Relaxed structures from a DFT study of self-trapped holes (a peroxide at charge +2) in amorphous In-Ga-Zn oxide (In:Ga:Zn = 2:1:2)

They can include metastable forms and reference structures, such as a clean host or a free molecule. Learned potentials proposed many of the starting structures, and made any amorphous part.

A periodic cell (Ga14In28O91Zn28), relaxed in r2SCAN:
161
Lattice="12.6937 0 0 0 12.6937 0 0 0 12.6937" pbc="T T T"
Zn 12.146 4.338 0.073
O 10.043 0.348 0.226
In 10.502 9.184 0.224
O 3.921 6.389 0.331
Zn 6.915 10.068 0.407
Ga 5.695 6.543 0.497
O 6.819 8.187 0.464
O 8.813 10.609 0.458
O 0.39 12.603 0.611
In 2.75 4.753 1.118
O 2.819 1.825 1.223
O 2.107 8.774 1.238
In 1.194 10.65 1.168
Ga 4.668 2.081 1.37
O 5.869 11.359 1.432
In 11.575 1.216 1.477
O 4.686 3.906 1.551
Ga 9.118 12.046 1.607
In 12.413 7.328 1.655
O 12.024 9.78 1.726
In 8.163 2.887 1.773
O 11.898 5.172 1.756
O 10.056 7.844 1.815
In 8.166 7.128 2.02
O 7.973 0.811 2.127
O 1.676 6.41 2.108
O 6.259 6.256 2.234
O 10.195 2.778 2.277
In 4.146 10.792 2.502
O 4.411 8.78 2.67
O 5.119 1.012 2.795
Ga 2.775 7.823 2.786
O 10.617 12.274 2.763
Ga 10.715 4.413 2.945
O 2.231 11.399 2.863
Ga 6.543 12.417 2.95
O 2.254 3.883 3.047
O 0.027 1.677 3.115
In 2.029 1.819 3.119
O 9.27 5.568 3.194
O 8.12 11.343 3.202
O 7.129 3.686 3.271
Zn 11.394 10.513 3.434
In 5.234 4.7 3.462
In 0.925 5.294 3.747
O 12.258 7.112 3.734
O 7.611 8.317 3.678
O 3.811 6.432 3.875
Zn 10.303 7.287 3.909
In 5.663 7.67 3.925
In 9.246 0.471 4.137
O 5.242 11.496 4.182
O 1.985 8.557 4.405
O 11.869 4.235 4.478
O 10.361 9.156 4.536
In 8.486 9.92 4.676
Zn 1.853 10.717 4.659
O 7.188 0.84 4.838
Zn 11.955 2.211 4.781
In 4.699 0.796 4.946
O 2.624 0.992 4.922
Zn 6.939 2.772 4.92
O 4.957 2.989 4.864
O 10.043 2.125 5.022
Zn 8.253 5.408 4.953
O 6.371 5.873 4.98
Zn 12.676 8.587 5.006
O 12.604 10.646 5.01
O 1.246 5.834 5.749
O 9.902 6.251 5.68
In 3.003 7.3 5.84
O 9.571 11.914 5.78
O 4.952 8.268 5.9
O 7.174 10.509 6.138
O 12.6 0.995 6.177
O 8.002 3.781 6.204
O 3.011 10.817 6.167
In 11.811 5.487 6.307
In 5.037 10.41 6.284
Ga 1.646 1.501 6.435
Zn 4.072 3.702 6.379
Ga 9.549 2.827 6.595
O 2.082 3.289 6.564
O 12.006 7.683 6.599
In 11.564 11.798 6.616
Zn 6.155 6.83 6.702
In 7.503 12.559 6.69
O 5.287 12.663 6.808
O 3.664 5.606 6.979
O 7.856 7.81 7.122
In 9.984 7.807 7.108
O 10.829 3.862 7.367
Ga 1.901 4.95 7.393
O 8.545 1.635 7.713
O 2.194 8.212 7.746
Zn 2.073 10.172 7.706
O 5.071 3.154 7.927
O 9.853 9.681 7.923
O 0.228 10.857 8.039
O 2.304 0.98 8.075
In 7.07 3.501 8.143
O 6.543 5.579 8.147
In 7.746 9.696 8.109
Zn 0.367 7.654 8.2
O 0.363 5.642 8.251
O 5.628 10.153 8.366
Zn 4.091 12.664 8.393
O 7.906 11.813 8.609
O 10.857 12.324 8.608
Zn 7.942 6.649 8.885
O 9.925 6.478 8.962
Zn 1.121 12.332 8.966
Ga 9.448 0.644 9.064
In 4.681 5.062 9.08
Zn 2.187 2.565 9.249
O 2.653 4.496 9.184
Zn 11.212 10.275 9.181
O 2.862 11.308 9.182
In 10.443 4.306 9.364
Zn 2.954 7.725 9.469
O 8.39 4.077 9.624
O 4.699 7.064 9.565
O 0.349 3.202 9.672
O 11.988 8.353 9.65
O 5.416 0.624 9.753
O 7.39 8.366 9.837
O 10.4 2.097 10.012
In 5.432 9.003 10.066
Ga 6.819 12.203 10.051
In 1 5.143 10.396
O 5.579 3.699 10.523
O 0.501 0.465 10.634
Ga 12.154 1.998 10.65
Ga 10.894 7.102 10.568
O 8.393 0.413 10.687
O 3.074 1.891 10.841
Ga 4.899 2.056 10.84
O 1.722 7.105 10.81
O 11.505 5.313 10.914
Zn 2.84 10.78 11.01
O 3.671 9.062 11.088
Zn 0.543 8.636 11.154
O 10.861 10.604 11.176
Zn 7.3 4.176 11.278
O 6.259 10.935 11.297
Zn 7.799 7.502 11.531
O 9.595 7.92 11.522
Zn 9.365 11.698 11.55
O 1.024 10.375 11.696
Zn 12.297 11.744 11.656
Zn 9.493 1.911 11.806
O 6.944 5.875 12.041
In 2.048 0.818 12.28
O 1.364 4.427 12.34
O 11.746 2.472 12.401
O 12.049 7.737 12.377
Zn 2.867 7.843 12.386
O 5.433 1.407 12.525
O 8.366 3.211 12.512
Zn 5.135 12.168 12.457
O 3.244 11.792 12.642

A periodic cell (Ga14In28O91Zn28, charge +2), relaxed in r2SCAN:
161
Lattice="12.6937 0 0 0 12.6937 0 0 0 12.6937" pbc="T T T"
Zn 12.131 4.305 0.071
O 10.019 0.343 0.222
In 10.53 9.197 0.206
O 3.923 6.366 0.301
Ga 5.689 6.553 0.508
O 6.838 8.171 0.489
Zn 6.948 10.048 0.512
O 8.821 10.603 0.461
O 0.379 12.583 0.576
In 2.738 4.745 1.097
In 1.212 10.635 1.128
O 2.807 1.796 1.2
O 2.219 8.813 1.173
Ga 4.648 2.064 1.359
O 5.847 11.333 1.435
In 11.566 1.195 1.469
O 4.692 3.889 1.508
In 12.343 7.283 1.64
Ga 9.106 12.052 1.606
O 12.048 9.765 1.696
In 8.12 2.901 1.774
O 11.889 5.132 1.761
O 10.084 7.828 1.785
In 8.197 7.121 2.044
O 7.951 0.822 2.124
O 1.655 6.429 2.063
O 6.287 6.224 2.225
O 10.154 2.762 2.263
In 4.138 10.742 2.528
O 4.438 8.737 2.641
Ga 2.772 7.818 2.74
O 5.108 0.994 2.776
O 2.232 11.395 2.829
O 10.6 12.283 2.763
Ga 10.688 4.386 2.948
Ga 6.526 12.415 2.933
O 2.248 3.879 3.015
O 0.004 1.692 3.101
In 2.009 1.811 3.096
O 9.268 5.571 3.214
O 8.097 11.347 3.18
O 7.149 3.709 3.322
In 5.232 4.686 3.424
Zn 11.41 10.525 3.394
In 0.897 5.28 3.697
O 12.248 7.089 3.728
O 7.625 8.287 3.703
O 3.814 6.396 3.851
Zn 10.303 7.281 3.935
In 5.665 7.645 3.907
In 9.221 0.514 4.119
O 5.247 11.483 4.18
O 1.984 8.552 4.356
O 11.852 4.222 4.469
O 10.38 9.166 4.484
In 8.513 9.932 4.638
Zn 1.838 10.736 4.631
Zn 11.926 2.205 4.779
O 4.923 2.98 4.787
In 4.69 0.786 4.926
O 7.172 0.866 4.861
O 2.616 0.978 4.895
O 9.999 2.164 5.032
Zn 6.904 2.807 4.982
Zn 8.226 5.423 4.978
Zn 12.664 8.595 4.971
O 12.598 10.651 4.986
O 6.342 5.885 5.063
O 1.241 5.807 5.711
O 9.885 6.257 5.69
In 2.969 7.266 5.785
O 4.896 8.293 5.847
O 9.543 11.934 5.759
O 7.183 10.427 6.126
O 2.996 10.836 6.141
O 12.578 0.981 6.156
Zn 3.985 3.767 6.206
In 5.022 10.412 6.246
O 7.923 3.818 6.32
In 11.803 5.489 6.264
Ga 1.63 1.468 6.405
O 2.059 3.264 6.527
Ga 9.508 2.883 6.592
O 12.024 7.679 6.577
In 11.549 11.789 6.59
Zn 6.129 6.989 6.678
In 7.503 12.494 6.655
O 5.286 12.638 6.789
O 3.601 5.586 7.021
In 10.015 7.769 7.154
O 7.869 7.645 7.26
O 10.805 3.886 7.361
Ga 1.831 4.91 7.362
O 5.154 3.25 7.69
O 2.237 8.188 7.708
Zn 2.048 10.156 7.652
O 8.513 1.654 7.757
O 9.855 9.675 7.876
O 0.207 10.831 8.011
O 2.282 0.945 8.051
In 7.762 9.649 8.093
O 0.34 5.631 8.239
Zn 0.391 7.641 8.176
In 7.077 3.219 8.271
O 5.634 10.077 8.321
Zn 4.063 12.61 8.345
O 5.923 6.338 8.587
O 7.911 11.79 8.588
O 10.869 12.342 8.604
Zn 1.093 12.296 8.949
In 4.538 4.768 9.011
O 10 6.517 8.987
Zn 7.977 6.582 9.004
Ga 9.45 0.63 9.068
O 2.85 11.269 9.147
O 2.566 4.395 9.178
Zn 11.216 10.251 9.162
Zn 2.058 2.468 9.263
In 10.427 4.369 9.338
Zn 3.064 7.744 9.371
O 8.237 4.49 9.453
O 4.92 6.943 9.575
O 12.026 8.353 9.635
O 5.439 0.623 9.661
O 0.276 3.196 9.655
O 7.432 8.419 9.89
O 10.297 2.187 9.993
Ga 6.838 12.216 10.028
In 5.553 9.182 10.16
O 5.721 3.512 10.306
In 0.959 5.131 10.391
O 0.47 0.485 10.599
Ga 12.072 1.995 10.623
Ga 10.95 7.115 10.607
O 8.391 0.415 10.678
O 1.818 7.065 10.702
O 3.076 1.895 10.825
Ga 4.896 1.956 10.841
O 11.492 5.297 10.932
O 3.7 8.935 10.923
Zn 2.844 10.71 10.961
Zn 0.607 8.595 11.11
O 10.855 10.599 11.152
Zn 7.288 4.225 11.267
O 6.266 10.962 11.295
O 9.619 7.899 11.546
Zn 7.829 7.504 11.57
O 1.037 10.347 11.65
Zn 9.363 11.693 11.55
Zn 12.309 11.723 11.614
Zn 9.493 1.927 11.857
O 6.819 5.919 11.916
In 2.033 0.799 12.251
O 1.346 4.408 12.322
O 12.094 7.718 12.336
Zn 2.858 7.802 12.346
O 11.671 2.454 12.38
O 5.441 1.382 12.518
O 8.311 3.231 12.49
O 3.238 11.767 12.55
Zn 5.121 12.144 12.486

A periodic cell (Ga14In28O91Zn28, charge +2), relaxed in HSE06:
161
Lattice="12.6937 0 0 0 12.6937 0 0 0 12.6937" pbc="T T T"
Zn 12.144 4.308 0.071
O 10.017 0.354 0.231
In 10.533 9.194 0.198
O 3.941 6.371 0.312
Ga 5.706 6.554 0.513
O 6.843 8.179 0.509
Zn 6.956 10.059 0.513
O 8.831 10.611 0.468
O 0.389 12.573 0.58
In 2.727 4.785 1.109
In 1.214 10.613 1.125
O 2.811 1.738 1.234
O 2.256 8.819 1.163
Ga 4.636 2.062 1.378
O 5.84 11.332 1.442
In 11.569 1.188 1.463
O 4.644 3.885 1.541
In 12.31 7.276 1.641
Ga 9.111 12.056 1.613
O 12.047 9.763 1.684
In 8.14 2.875 1.769
O 11.869 5.147 1.751
O 10.067 7.832 1.767
O 7.966 0.813 2.14
O 1.637 6.452 2.071
In 8.194 7.131 2.063
O 6.297 6.223 2.227
O 10.163 2.782 2.252
In 4.153 10.727 2.543
Ga 2.767 7.826 2.739
O 4.435 8.733 2.672
O 5.143 1.013 2.792
O 2.247 11.342 2.817
O 10.593 12.285 2.767
Ga 10.682 4.403 2.945
Ga 6.531 12.415 2.936
O 2.174 3.894 2.979
O 12.691 1.669 3.092
In 1.987 1.844 3.1
O 9.27 5.59 3.228
O 8.096 11.343 3.186
O 7.149 3.694 3.286
In 5.255 4.684 3.42
Zn 11.404 10.519 3.388
In 0.879 5.306 3.699
O 12.234 7.096 3.721
O 7.603 8.28 3.711
O 3.818 6.38 3.846
In 5.654 7.625 3.909
Zn 10.297 7.283 3.958
In 9.225 0.486 4.136
O 5.248 11.493 4.177
O 1.979 8.528 4.363
O 11.842 4.235 4.466
O 10.352 9.174 4.467
In 8.491 9.92 4.627
Zn 1.832 10.707 4.622
Zn 11.921 2.206 4.761
O 4.936 2.987 4.792
In 4.689 0.79 4.917
O 7.193 0.856 4.873
O 2.626 1.015 4.881
Zn 6.917 2.796 4.95
O 10.003 2.138 5.033
Zn 8.23 5.432 4.994
Zn 12.654 8.586 4.985
O 12.591 10.64 4.985
O 6.343 5.882 5.061
O 1.23 5.805 5.707
O 9.887 6.26 5.713
In 2.971 7.26 5.779
O 4.888 8.292 5.834
O 9.556 11.932 5.773
O 12.598 0.989 6.144
O 7.182 10.425 6.118
O 3.005 10.821 6.124
Zn 4.006 3.779 6.216
In 5.022 10.409 6.236
O 7.94 3.804 6.299
In 11.801 5.487 6.268
Ga 1.644 1.482 6.401
O 2.079 3.271 6.531
Ga 9.52 2.873 6.583
O 12.003 7.667 6.585
In 11.566 11.811 6.58
Zn 6.119 6.996 6.676
In 7.5 12.48 6.651
O 5.284 12.639 6.773
O 3.593 5.595 7.018
In 10.006 7.752 7.184
O 7.86 7.644 7.266
O 10.793 3.894 7.367
Ga 1.837 4.911 7.357
Zn 2.051 10.162 7.643
O 5.185 3.273 7.703
O 2.231 8.188 7.701
O 8.519 1.666 7.761
O 9.832 9.643 7.903
O 2.287 0.961 8.047
O 0.205 10.85 7.998
In 7.754 9.645 8.085
In 7.103 3.243 8.24
O 0.346 5.619 8.23
Zn 0.391 7.628 8.171
O 5.635 10.051 8.295
Zn 4.067 12.62 8.343
O 5.891 6.332 8.593
O 7.883 11.788 8.575
O 10.855 12.343 8.578
Zn 1.102 12.307 8.944
In 4.541 4.75 9.031
O 9.979 6.507 8.996
Zn 7.954 6.593 9.008
Ga 9.461 0.646 9.059
O 2.849 11.274 9.134
O 2.574 4.405 9.178
Zn 11.208 10.254 9.151
Zn 2.067 2.471 9.282
In 10.411 4.375 9.337
Zn 3.07 7.727 9.357
O 8.229 4.479 9.453
O 4.937 6.936 9.553
O 12.021 8.34 9.631
O 5.432 0.623 9.686
O 0.295 3.2 9.677
O 7.412 8.42 9.892
O 10.315 2.194 9.993
Ga 6.845 12.231 10.027
In 5.551 9.202 10.141
O 5.69 3.523 10.337
In 0.965 5.134 10.389
O 0.47 0.488 10.602
Ga 12.085 2.001 10.633
Ga 10.943 7.113 10.602
O 8.412 0.404 10.657
O 1.82 7.064 10.696
O 3.07 1.895 10.852
Ga 4.888 1.958 10.861
O 11.494 5.298 10.909
O 3.714 8.933 10.897
Zn 2.838 10.696 10.947
Zn 0.591 8.578 11.113
O 10.867 10.604 11.155
Zn 7.272 4.226 11.278
O 6.272 10.969 11.283
O 9.623 7.913 11.535
Zn 7.828 7.538 11.585
Zn 9.379 11.696 11.562
Zn 12.334 11.712 11.616
O 1.044 10.327 11.658
Zn 9.499 1.932 11.848
O 6.847 5.929 11.935
In 2.042 0.784 12.267
O 1.354 4.444 12.326
O 12.083 7.712 12.346
Zn 2.887 7.804 12.332
O 11.681 2.452 12.387
O 5.427 1.388 12.537
O 8.287 3.201 12.491
O 3.244 11.771 12.512
Zn 5.123 12.146 12.489

A periodic cell (Ga14In28O91Zn28), relaxed in HSE06:
161
Lattice="12.6937 0 0 0 12.6937 0 0 0 12.6937" pbc="T T T"
Zn 12.172 4.334 0.079
O 10.028 0.371 0.234
In 10.514 9.187 0.211
O 3.945 6.411 0.362
Zn 6.922 10.087 0.389
Ga 5.72 6.554 0.508
O 6.846 8.197 0.5
O 8.829 10.616 0.463
O 0.396 12.585 0.612
In 2.74 4.813 1.132
O 2.236 8.832 1.227
In 1.211 10.632 1.16
O 2.822 1.767 1.259
Ga 4.653 2.084 1.39
O 5.856 11.355 1.439
In 11.575 1.209 1.466
O 4.636 3.904 1.591
Ga 9.119 12.05 1.612
In 12.337 7.31 1.669
O 12.046 9.765 1.714
In 8.178 2.861 1.778
O 11.875 5.178 1.752
O 10.054 7.854 1.796
O 7.982 0.802 2.143
O 1.643 6.465 2.108
In 8.175 7.161 2.053
O 6.293 6.248 2.233
O 10.2 2.794 2.27
In 4.159 10.761 2.514
O 4.438 8.773 2.731
O 5.161 1.037 2.81
Ga 2.788 7.836 2.781
O 2.252 11.357 2.85
O 10.61 12.273 2.761
Ga 10.707 4.423 2.95
O 2.165 3.911 2.999
Ga 6.544 12.413 2.951
O 0.015 1.653 3.107
In 2 1.863 3.12
O 9.281 5.594 3.216
O 8.117 11.338 3.204
O 7.143 3.681 3.256
Zn 11.398 10.508 3.419
In 5.262 4.699 3.459
In 0.903 5.335 3.747
O 12.232 7.111 3.743
O 7.611 8.304 3.717
O 3.818 6.414 3.859
In 5.67 7.645 3.946
Zn 10.289 7.285 3.963
In 9.25 0.444 4.152
O 5.24 11.508 4.177
O 1.981 8.533 4.406
O 11.86 4.245 4.479
O 10.347 9.168 4.51
Zn 1.851 10.688 4.643
In 8.484 9.924 4.674
O 7.212 0.83 4.85
Zn 11.946 2.211 4.764
In 4.691 0.797 4.93
O 2.629 1.034 4.902
Zn 6.941 2.757 4.899
O 4.963 2.992 4.863
O 10.042 2.102 5.026
Zn 8.254 5.399 4.965
O 6.369 5.863 4.988
Zn 12.662 8.581 5.022
O 12.602 10.635 5.005
O 1.23 5.834 5.744
O 9.893 6.243 5.721
In 3.004 7.293 5.828
O 9.591 11.901 5.783
O 4.944 8.261 5.897
O 7.177 10.514 6.129
O 3.024 10.803 6.145
O 12.616 1.001 6.165
O 8.006 3.76 6.197
In 11.806 5.478 6.314
In 5.04 10.406 6.266
Ga 1.657 1.514 6.429
Zn 4.084 3.709 6.383
Ga 9.553 2.815 6.591
O 2.092 3.296 6.562
O 11.973 7.669 6.606
In 11.584 11.816 6.602
Zn 6.141 6.824 6.716
In 7.492 12.556 6.691
O 5.283 12.669 6.787
O 3.655 5.612 6.963
O 7.842 7.815 7.141
In 9.967 7.775 7.16
O 10.809 3.866 7.38
Ga 1.905 4.951 7.385
O 8.556 1.626 7.705
O 2.178 8.214 7.728
Zn 2.077 10.18 7.689
O 5.095 3.171 7.93
O 9.83 9.645 7.952
O 0.228 10.875 8.024
O 2.31 0.995 8.067
In 7.084 3.514 8.126
In 7.74 9.706 8.101
O 0.367 5.629 8.241
O 6.548 5.569 8.16
Zn 0.361 7.639 8.189
O 5.627 10.135 8.333
Zn 4.098 12.675 8.389
O 7.878 11.813 8.6
O 10.846 12.317 8.582
Zn 7.906 6.682 8.9
O 9.888 6.461 8.986
Zn 1.134 12.342 8.961
Ga 9.462 0.654 9.052
In 4.687 5.045 9.091
O 2.657 4.505 9.176
Zn 11.207 10.277 9.168
O 2.863 11.312 9.163
Zn 2.192 2.568 9.265
In 10.412 4.303 9.371
Zn 2.943 7.702 9.443
O 4.693 7.059 9.495
O 8.379 4.015 9.635
O 11.982 8.332 9.647
O 0.367 3.201 9.697
O 5.416 0.636 9.767
O 7.377 8.392 9.852
O 10.416 2.095 10.023
In 5.418 8.982 10.008
Ga 6.823 12.22 10.056
In 1.005 5.14 10.392
O 0.504 0.466 10.634
O 5.541 3.709 10.554
Ga 10.889 7.091 10.567
O 8.416 0.403 10.664
Ga 12.165 2.001 10.667
O 1.729 7.097 10.803
O 3.065 1.891 10.864
Ga 4.886 2.058 10.862
O 11.503 5.305 10.893
O 3.686 9.05 11.04
Zn 2.843 10.762 10.991
Zn 0.531 8.611 11.155
O 10.875 10.609 11.177
Zn 7.276 4.185 11.287
O 6.271 10.962 11.3
O 9.606 7.924 11.522
Zn 7.806 7.541 11.553
Zn 9.386 11.705 11.564
Zn 12.331 11.726 11.65
O 1.037 10.347 11.698
Zn 9.451 1.909 11.784
O 6.912 5.912 11.989
In 2.049 0.81 12.294
O 1.38 4.472 12.344
O 11.792 2.465 12.42
O 12.045 7.728 12.39
Zn 2.9 7.852 12.368
O 5.419 1.421 12.544
O 8.33 3.198 12.523
Zn 5.132 12.178 12.465
O 3.245 11.803 12.593

A periodic cell (Ga14In28O91Zn28, charge +1, net moment 1 μB), relaxed in r2SCAN:
161
Lattice="12.6937 0 0 0 12.6937 0 0 0 12.6937" pbc="T T T"
Zn 12.144 4.321 0.076
O 10.047 0.336 0.23
In 10.516 9.193 0.215
O 3.93 6.378 0.289
Ga 5.698 6.538 0.502
O 6.807 8.189 0.451
Zn 6.928 10.064 0.473
O 8.817 10.606 0.462
O 0.394 12.595 0.604
In 2.747 4.764 1.113
O 2.82 1.81 1.228
O 2.207 8.825 1.218
In 1.202 10.648 1.165
Ga 4.664 2.083 1.376
O 5.857 11.361 1.437
In 11.576 1.205 1.484
O 4.685 3.909 1.544
Ga 9.117 12.047 1.613
In 12.363 7.3 1.653
O 12.039 9.765 1.72
In 8.153 2.893 1.781
O 11.9 5.153 1.76
O 10.063 7.83 1.789
In 8.174 7.109 2.013
O 7.974 0.815 2.136
O 1.669 6.442 2.086
O 6.259 6.255 2.239
O 10.188 2.767 2.278
In 4.144 10.775 2.521
O 4.435 8.771 2.689
O 5.125 1.023 2.803
Ga 2.784 7.833 2.779
O 10.614 12.273 2.77
O 2.234 11.409 2.855
O 2.248 3.894 3.032
Ga 10.714 4.397 2.951
Ga 6.538 12.424 2.954
O 0.02 1.678 3.123
In 2.021 1.827 3.121
O 9.277 5.566 3.189
O 8.109 11.343 3.195
O 7.139 3.697 3.294
Zn 11.4 10.516 3.425
In 5.231 4.696 3.458
In 0.921 5.304 3.732
O 12.248 7.103 3.736
O 7.633 8.298 3.679
O 3.809 6.422 3.873
Zn 10.293 7.288 3.919
In 5.679 7.661 3.93
In 9.238 0.489 4.135
O 5.244 11.498 4.188
O 1.987 8.56 4.394
O 11.872 4.233 4.478
O 10.365 9.16 4.522
Zn 1.846 10.732 4.65
In 8.49 9.925 4.665
Zn 11.94 2.213 4.79
O 7.182 0.85 4.852
O 2.622 0.996 4.922
Zn 6.931 2.783 4.944
O 4.948 2.996 4.862
Zn 8.253 5.405 4.939
In 4.697 0.797 4.95
O 10.02 2.146 5.033
O 6.369 5.869 4.993
Zn 12.676 8.593 4.991
O 12.602 10.65 5.006
O 1.251 5.833 5.741
O 9.898 6.253 5.677
In 3.003 7.286 5.818
O 9.56 11.925 5.778
O 4.949 8.261 5.902
O 7.176 10.492 6.136
O 12.592 0.996 6.18
O 7.977 3.811 6.242
O 3.011 10.819 6.155
In 11.806 5.489 6.29
In 5.035 10.407 6.274
Ga 1.639 1.499 6.43
Zn 4.048 3.721 6.356
Ga 9.526 2.84 6.61
O 2.077 3.289 6.565
O 12.016 7.686 6.587
In 11.553 11.802 6.608
Zn 6.17 6.847 6.691
In 7.503 12.551 6.692
O 5.284 12.651 6.811
O 3.645 5.617 7.024
In 9.997 7.806 7.108
O 7.87 7.772 7.15
O 10.825 3.867 7.36
Ga 1.876 4.946 7.389
O 8.519 1.656 7.739
O 2.214 8.212 7.746
Zn 2.057 10.179 7.677
O 5.072 3.164 7.893
O 9.852 9.684 7.915
O 0.219 10.853 8.031
O 2.293 0.974 8.074
In 7.746 9.677 8.099
In 7.055 3.527 8.175
O 6.423 5.672 8.229
Zn 0.372 7.652 8.187
O 0.351 5.644 8.252
O 5.623 10.107 8.356
Zn 4.082 12.664 8.382
O 7.897 11.8 8.61
O 10.855 12.334 8.609
Zn 7.975 6.604 8.911
O 9.959 6.494 8.95
Zn 1.102 12.329 8.954
Ga 9.444 0.652 9.066
In 4.616 4.974 9.098
O 2.615 4.469 9.193
Zn 11.208 10.276 9.178
O 2.855 11.299 9.165
Zn 2.139 2.54 9.262
In 10.47 4.316 9.355
Zn 2.995 7.765 9.428
O 8.383 4.228 9.591
O 12.008 8.358 9.644
O 0.312 3.206 9.67
O 4.707 7.008 9.739
O 5.401 0.607 9.758
O 7.38 8.337 9.844
O 10.371 2.121 10.015
In 5.502 9.114 10.146
Ga 6.826 12.218 10.052
In 0.981 5.146 10.4
O 5.627 3.655 10.483
O 0.498 0.47 10.626
Ga 12.131 1.99 10.648
Ga 10.907 7.111 10.561
O 8.393 0.41 10.69
O 3.072 1.912 10.848
O 1.768 7.105 10.77
Ga 4.899 2.035 10.853
O 11.505 5.32 10.921
O 3.656 9.025 10.994
Zn 2.826 10.776 10.983
Zn 0.559 8.622 11.142
O 10.87 10.607 11.172
Zn 7.318 4.183 11.285
O 6.264 10.932 11.298
Zn 7.821 7.49 11.545
O 9.606 7.944 11.502
Zn 9.368 11.695 11.552
O 1.033 10.358 11.686
Zn 12.307 11.741 11.652
Zn 9.504 1.904 11.832
O 6.977 5.865 12.082
In 2.047 0.822 12.277
O 1.358 4.435 12.337
O 11.734 2.46 12.402
O 12.066 7.728 12.363
Zn 2.867 7.839 12.381
O 5.436 1.405 12.534
O 8.357 3.196 12.513
Zn 5.134 12.171 12.47
O 3.245 11.787 12.592

A periodic cell (Ga14In28O91Zn28, charge +1, net moment 1 μB), relaxed in HSE06:
161
Lattice="12.6937 0 0 0 12.6937 0 0 0 12.6937" pbc="T T T"
Zn 12.165 4.328 0.076
O 10.037 0.359 0.236
In 10.521 9.188 0.202
O 3.952 6.385 0.296
Ga 5.719 6.541 0.505
O 6.824 8.197 0.48
Zn 6.949 10.074 0.513
O 8.832 10.619 0.469
O 0.396 12.577 0.607
In 2.739 4.809 1.12
O 2.261 8.839 1.207
In 1.208 10.623 1.158
O 2.824 1.751 1.265
Ga 4.651 2.082 1.404
In 11.579 1.202 1.475
O 5.85 11.358 1.455
O 4.637 3.904 1.583
Ga 9.122 12.057 1.617
In 12.327 7.298 1.657
O 12.046 9.757 1.708
In 8.175 2.868 1.778
O 11.884 5.169 1.752
O 10.051 7.842 1.773
In 8.178 7.133 2.041
O 1.652 6.472 2.091
O 7.986 0.809 2.151
O 6.284 6.248 2.233
O 10.198 2.789 2.264
In 4.156 10.757 2.54
O 4.441 8.767 2.721
O 5.16 1.039 2.824
Ga 2.784 7.842 2.777
O 2.247 11.356 2.841
O 10.609 12.276 2.768
Ga 10.711 4.414 2.947
O 2.168 3.912 2.988
Ga 6.546 12.427 2.969
O 0.012 1.656 3.112
In 1.997 1.865 3.124
O 9.285 5.589 3.204
O 8.11 11.338 3.197
O 7.148 3.688 3.264
Zn 11.397 10.51 3.413
In 5.26 4.695 3.454
In 0.902 5.335 3.731
O 12.235 7.11 3.732
O 7.614 8.3 3.694
O 3.818 6.407 3.862
In 5.673 7.643 3.935
Zn 10.291 7.29 3.951
In 9.249 0.458 4.152
O 5.243 11.508 4.188
O 1.983 8.535 4.399
O 11.864 4.247 4.475
O 10.345 9.171 4.499
Zn 1.839 10.703 4.638
In 8.48 9.921 4.659
Zn 11.937 2.215 4.769
In 4.689 0.8 4.944
O 7.206 0.834 4.857
O 2.628 1.034 4.906
Zn 6.94 2.763 4.907
O 4.961 3 4.859
Zn 8.259 5.406 4.945
O 10.025 2.125 5.023
O 6.373 5.863 4.99
Zn 12.663 8.585 5.008
O 12.596 10.639 5.002
O 1.242 5.831 5.734
O 9.895 6.254 5.706
In 3.006 7.277 5.808
O 9.579 11.916 5.786
O 4.94 8.257 5.887
O 7.176 10.496 6.126
O 3.021 10.812 6.132
O 12.608 1.005 6.167
O 7.994 3.79 6.214
In 11.804 5.485 6.294
In 5.035 10.405 6.252
Ga 1.65 1.511 6.428
Zn 4.066 3.722 6.359
Ga 9.543 2.826 6.595
O 2.094 3.294 6.559
O 11.988 7.671 6.597
In 11.576 11.819 6.598
Zn 6.156 6.841 6.691
In 7.5 12.545 6.691
O 5.283 12.657 6.794
O 3.641 5.621 7.02
O 7.852 7.772 7.165
In 9.98 7.776 7.155
O 10.806 3.878 7.369
Ga 1.882 4.944 7.38
O 8.544 1.645 7.718
O 2.214 8.217 7.728
Zn 2.065 10.19 7.663
O 5.113 3.154 7.889
O 9.822 9.645 7.944
O 0.219 10.869 8.017
O 2.297 0.986 8.069
In 7.08 3.566 8.121
In 7.733 9.681 8.085
O 0.361 5.634 8.238
O 6.395 5.67 8.248
Zn 0.377 7.641 8.177
O 5.609 10.077 8.316
Zn 4.087 12.672 8.379
O 7.858 11.795 8.601
O 10.845 12.326 8.583
Zn 7.915 6.654 8.923
O 9.9 6.479 8.976
Zn 1.118 12.333 8.957
Ga 9.474 0.679 9.051
In 4.618 4.896 9.104
O 2.616 4.466 9.185
Zn 11.197 10.276 9.164
O 2.86 11.299 9.155
Zn 2.136 2.532 9.286
In 10.43 4.32 9.358
Zn 3.001 7.791 9.41
O 8.363 4.152 9.597
O 11.995 8.334 9.634
O 0.332 3.21 9.695
O 4.732 6.966 9.741
O 5.395 0.622 9.779
O 7.339 8.38 9.861
O 10.396 2.128 10.017
Ga 6.844 12.269 10.054
In 5.516 9.236 10.16
In 0.986 5.154 10.39
O 0.496 0.47 10.629
O 5.559 3.665 10.551
Ga 10.891 7.104 10.557
O 8.429 0.414 10.662
Ga 12.147 1.999 10.664
O 1.785 7.104 10.749
O 3.054 1.898 10.879
Ga 4.875 2.03 10.889
O 11.501 5.318 10.891
O 3.692 9.004 10.965
Zn 2.815 10.75 10.975
Zn 0.54 8.596 11.136
O 10.875 10.608 11.172
Zn 7.288 4.184 11.288
O 6.285 10.979 11.3
O 9.606 7.95 11.498
Zn 7.815 7.531 11.557
Zn 9.387 11.704 11.563
Zn 12.331 11.723 11.646
O 1.036 10.332 11.691
Zn 9.492 1.917 11.815
O 6.954 5.895 12.033
In 2.049 0.798 12.301
O 1.369 4.484 12.334
O 11.758 2.462 12.415
O 12.057 7.72 12.374
Zn 2.881 7.834 12.368
O 8.324 3.181 12.516
Zn 5.129 12.176 12.492
O 5.422 1.409 12.563
O 3.249 11.782 12.561
